Relaxed surfaces of YVO4 (I41/amd)

Miller indices refer to the conventional cell with roughly a = 7.1 Å, c = 6.3 Å. A slab's termination, or an adsorbate's site, needn't be the most stable one. Unless it was free, the lattice is the bulk crystal's, which may come from another functional.

A (101) slab (24 O, 6 V and 6 Y atoms), relaxed in r2SCAN:
36
Lattice="5.9401 0 0 -1.6619 5.7029 0 0 0 28.2636" pbc="T T F"
O 3.107 2.619 7.891
O -1.168 4.838 7.891
Y 1.514 1.093 8.013
O 1.638 5.455 8.437
O -0.139 2.332 8.686
V 4.407 3.378 8.676
V 1.496 5.562 10.088
O 1.76 0.908 10.17
O 4.204 3.53 10.387
O 4.546 0.476 10.862
O 1.292 4.056 10.862
Y 0.116 2.141 11.197
Y 3.166 4.309 12.355
O 0.46 0.242 12.758
O 2.035 2.342 12.758
O 4.986 2.944 13.008
V 1.838 0.849 13.547
O 1.538 5.531 13.469
V 4.81 3.076 14.716
O 3.448 4.098 14.795
O 1.662 0.981 15.255
O 4.612 1.584 15.506
O 0.247 3.683 15.506
Y 1.82 5.319 15.909
Y 0.592 1.784 17.067
O 2.101 3.45 17.402
O 3.693 5.572 17.402
O 2.443 0.395 17.876
O 4.888 3.018 18.094
V 3.489 4.067 18.175
V 2.241 0.547 19.587
O 0.846 1.593 19.577
O 3.348 4.173 19.826
Y -0.806 2.833 20.25
O 3.54 1.306 20.373
O 0.214 4.79 20.373

A (110) slab (24 O, 6 V and 6 Y atoms), relaxed in r2SCAN:
36
Lattice="5.9401 0 0 -2.6163 5.3328 0 0 0 29.7582" pbc="T T F"
O 0.682 0.117 7.612
O 3.95 2.55 7.612
V -1.962 4 8.485
Y 2.316 1.333 8.695
O 2.552 3.643 9.44
O -0.536 4.356 9.44
O 3.901 0.909 10.199
O 0.731 1.757 10.199
V -0.654 1.333 11.113
Y 1.008 4 11.068
O -0.862 2.739 12.041
O 2.877 5.26 12.041
O 2.112 2.75 12.682
O -0.097 5.249 12.682
V 2.316 1.333 13.61
Y -1.962 4 13.629
O 0.95 0.901 14.541
O 3.682 1.765 14.541
O -0.358 3.567 15.217
O 2.373 4.432 15.217
Y -0.654 1.333 16.129
V 1.008 4 16.148
O 3.42 0.083 17.076
O 1.211 2.583 17.076
O 0.446 0.073 17.717
O 4.185 2.593 17.717
V -1.962 4 18.645
Y 2.316 1.333 18.69
O 2.593 3.576 19.56
O -0.577 4.424 19.56
O 3.86 0.977 20.318
O 0.772 1.69 20.318
Y 1.008 4 21.063
V -0.654 1.333 21.273
O -0.626 2.783 22.146
O 2.642 5.216 22.146
